Relaxed structures: Fm-3m MgO(100) on P213 RuSi(100)

5 cells of MgO(100) on 2 of RuSi(100), with [031] along [011]; the film is strained by +0.5% and +0.5% in the plane and +0.0% along its normal. The learned potential PET-MAD placed the film on the substrate, for up to three pairs of terminations. DFT then relaxed up to 6 Å on each side of the interface, with the rest of the substrate held and the rest of the film rigid, and the same atoms of each slab alone.

The interface (45 Mg, 45 O, 40 Ru and 40 Si atoms), relaxed in r2SCAN+rVV10:
170
Lattice="4.7012 4.7012 0 -4.7012 4.7012 0 0 0 56" pbc="T T F"
Ru 0.489 2.013 7.536
Ru 0.489 6.714 7.536
Si -1.817 2.802 7.568
Si -1.817 7.503 7.568
Si -4.279 4.338 8.264
Si 0.423 4.338 8.264
Ru -1.85 5.182 8.419
Ru 2.851 5.182 8.419
Si -0.424 1.938 9.758
Ru -2.861 2.915 9.752
Ru 1.84 2.915 9.752
Si -0.424 6.639 9.758
Si -2.748 5.135 10.632
Si 1.954 5.135 10.632
Ru -0.55 4.15 10.771
Ru -0.55 8.851 10.771
Ru 0.548 1.786 11.99
Ru 0.548 6.488 11.99
Si -1.935 2.766 12.143
Si 2.766 2.766 12.143
Si -4.288 4.288 12.962
Si 0.413 4.288 12.962
Ru -1.786 5.266 13.114
Ru 2.915 5.266 13.114
Ru -2.915 2.915 14.336
Ru 1.786 2.915 14.336
Si -0.413 1.938 14.488
Si -0.413 6.639 14.488
Si -2.763 5.114 15.313
Si 1.938 5.114 15.313
Ru -0.565 4.136 15.465
Ru 4.136 4.136 15.465
Ru 0.565 1.786 16.686
Ru 0.565 6.487 16.686
Si -1.938 2.763 16.838
Si 2.763 2.763 16.838
Si -4.288 4.288 17.664
Si 0.413 4.288 17.664
Ru -1.786 5.266 17.816
Ru 2.915 5.266 17.816
Ru -2.915 2.915 19.037
Ru 1.786 2.915 19.037
Si -0.413 1.938 19.189
Si -0.413 6.639 19.189
Si -2.763 5.114 20.014
Si 1.938 5.114 20.014
Ru -0.565 4.136 20.166
Ru 4.136 4.136 20.166
Ru 0.565 1.786 21.387
Ru 0.565 6.487 21.387
Si -1.938 2.763 21.539
Si 2.763 2.763 21.539
Si -4.288 4.288 22.365
Si 0.413 4.288 22.365
Ru -1.786 5.266 22.517
Ru 2.915 5.266 22.517
Ru -2.915 2.915 23.738
Ru 1.786 2.915 23.738
Si -0.413 1.938 23.89
Si -0.413 6.639 23.89
Si -2.772 5.106 24.728
Si 1.933 5.123 24.717
Ru -0.564 4.124 24.848
Ru -0.549 8.843 24.851
Ru 0.584 1.784 26.08
Ru 0.524 6.496 26.068
Si -1.913 7.461 26.235
Si -2 2.836 26.254
Si 0.493 4.24 27.014
Si -4.301 4.304 27.14
Ru 2.889 5.313 27.073
Ru -1.79 5.229 27.153
Ru 1.895 2.758 28.443
Ru 1.745 7.606 28.464
Si -0.353 1.891 28.628
Si -0.461 6.679 28.722
Si 1.724 5.157 29.099
Ru -0.435 4.203 29.222
Ru 4.032 4.406 29.486
Si -2.874 5.149 29.596
O -2.877 5.376 31.444
Mg -0.154 1.656 31.707
Mg -1.946 7.281 31.669
Mg 0.873 8.055 31.735
O 0.834 3.472 31.838
O 3.741 4.401 31.761
Mg 1.769 5.362 31.827
O -1.978 2.537 31.906
Mg -1.001 4.416 31.869
O -0.106 6.283 31.904
O -0.058 1.569 33.881
Mg -1.966 2.524 33.916
Mg 0.863 3.458 33.897
O -1.056 4.425 33.925
Mg 3.694 4.404 33.881
O 1.811 5.332 33.918
Mg -0.093 6.303 33.911
O -1.981 7.219 33.878
O 0.864 8.204 33.897
Mg -2.914 5.359 33.958
Mg -0.085 1.585 36.002
O -1.96 2.526 36.002
O 0.854 3.465 35.999
Mg -1.02 4.409 36.005
O 3.682 4.405 35.998
Mg 1.801 5.343 35.995
O -2.903 5.354 36.016
O -0.081 6.294 35.999
Mg -1.963 7.236 36
Mg 0.858 8.17 36.003
O -0.08 1.587 38.097
Mg -1.961 2.527 38.097
Mg 0.86 3.467 38.097
O -1.02 4.407 38.097
Mg 3.681 4.407 38.097
Mg -2.901 5.348 38.097
O 1.8 5.348 38.097
Mg -0.08 6.288 38.097
O -1.961 7.228 38.097
O 0.86 8.168 38.097
Mg -0.08 1.587 40.189
O -1.961 2.527 40.189
O 0.86 3.467 40.189
Mg -1.02 4.407 40.189
O 3.681 4.407 40.189
O -2.901 5.348 40.189
Mg 1.8 5.348 40.189
O -0.08 6.288 40.189
Mg -1.961 7.228 40.189
Mg 0.86 8.168 40.189
O -0.08 1.587 42.281
Mg -1.961 2.527 42.281
Mg 0.86 3.467 42.281
O -1.02 4.407 42.281
Mg 3.681 4.407 42.281
Mg -2.901 5.348 42.281
O 1.8 5.348 42.281
Mg -0.08 6.288 42.281
O -1.961 7.228 42.281
O 0.86 8.168 42.281
Mg -0.08 1.585 44.375
O -1.961 2.525 44.358
O 0.86 3.465 44.358
Mg -1.02 4.406 44.375
O 3.681 4.406 44.358
O -2.901 5.346 44.358
Mg 1.8 5.346 44.375
O -0.08 6.286 44.358
Mg -1.961 7.227 44.375
Mg 0.86 8.167 44.375
O -0.08 1.584 46.446
O -1.02 4.405 46.446
O 1.801 5.345 46.446
O -1.96 7.225 46.446
O 0.86 8.166 46.446
Mg -1.96 2.525 46.465
Mg 0.861 3.466 46.465
Mg 3.682 4.406 46.465
Mg -2.9 5.346 46.465
Mg -0.079 6.286 46.465
Mg -0.079 1.585 48.548
Mg -1.019 4.406 48.548
Mg 1.801 5.346 48.548
Mg -1.96 7.227 48.548
Mg 0.861 8.167 48.548
O -1.96 2.525 48.565
O 0.861 3.465 48.565
O 3.682 4.406 48.565
O -2.9 5.346 48.565
O -0.079 6.286 48.565

The strained slab of Fm-3m MgO(100) alone (45 Mg and 45 O atoms), relaxed in r2SCAN+rVV10:
90
Lattice="4.7012 4.7012 0 -4.7012 4.7012 0 0 0 30.24" pbc="T T F"
O -1.917 2.504 6.719
O 0.903 3.445 6.719
O 3.724 4.385 6.719
O -2.857 5.325 6.719
O -0.037 6.265 6.719
Mg -0.037 1.564 6.76
Mg -0.977 4.385 6.76
Mg 1.844 5.325 6.76
Mg -1.917 7.206 6.76
Mg 0.903 8.146 6.76
O -0.037 1.564 8.841
Mg -1.917 2.504 8.834
Mg 0.904 3.445 8.834
O -0.977 4.385 8.841
Mg 3.724 4.385 8.834
Mg -2.857 5.325 8.834
O 1.844 5.325 8.841
Mg -0.037 6.265 8.834
O -1.917 7.206 8.841
O 0.903 8.146 8.841
Mg -0.036 1.564 10.934
O -1.917 2.504 10.933
O 0.904 3.445 10.933
Mg -0.977 4.385 10.934
O 3.724 4.385 10.933
O -2.857 5.325 10.933
Mg 1.844 5.325 10.934
O -0.037 6.265 10.933
Mg -1.917 7.206 10.934
Mg 0.904 8.146 10.934
O -0.036 1.564 13.028
Mg -1.917 2.504 13.028
Mg 0.904 3.445 13.028
O -0.977 4.385 13.028
Mg 3.725 4.385 13.028
Mg -2.857 5.325 13.028
O 1.844 5.325 13.028
Mg -0.036 6.265 13.028
O -1.917 7.206 13.028
O 0.904 8.146 13.028
Mg -0.036 1.564 15.12
O -1.917 2.504 15.12
O 0.904 3.445 15.12
Mg -0.977 4.385 15.12
O 3.725 4.385 15.12
O -2.857 5.325 15.12
Mg 1.844 5.325 15.12
O -0.036 6.265 15.12
Mg -1.917 7.206 15.12
Mg 0.904 8.146 15.12
O -0.036 1.564 17.212
Mg -1.917 2.504 17.212
Mg 0.904 3.445 17.212
O -0.977 4.385 17.212
Mg 3.725 4.385 17.212
Mg -2.857 5.325 17.212
O 1.844 5.325 17.212
Mg -0.036 6.265 17.212
O -1.917 7.206 17.212
O 0.904 8.146 17.212
Mg -0.036 1.563 19.307
O -1.917 2.503 19.289
O 0.904 3.443 19.289
Mg -0.976 4.383 19.307
O 3.724 4.383 19.289
O -2.857 5.323 19.289
Mg 1.844 5.323 19.307
O -0.036 6.263 19.289
Mg -1.917 7.204 19.307
Mg 0.904 8.144 19.307
O -0.036 1.561 21.378
Mg -1.916 2.503 21.397
Mg 0.905 3.443 21.397
O -0.976 4.382 21.378
Mg 3.725 4.383 21.397
Mg -2.856 5.323 21.397
O 1.845 5.322 21.378
Mg -0.035 6.264 21.397
O -1.916 7.203 21.378
O 0.904 8.143 21.378
Mg -0.035 1.562 23.48
O -1.916 2.503 23.497
O 0.905 3.443 23.497
Mg -0.975 4.383 23.48
O 3.726 4.383 23.497
O -2.856 5.323 23.497
Mg 1.845 5.323 23.48
O -0.035 6.263 23.497
Mg -1.916 7.204 23.48
Mg 0.905 8.144 23.48
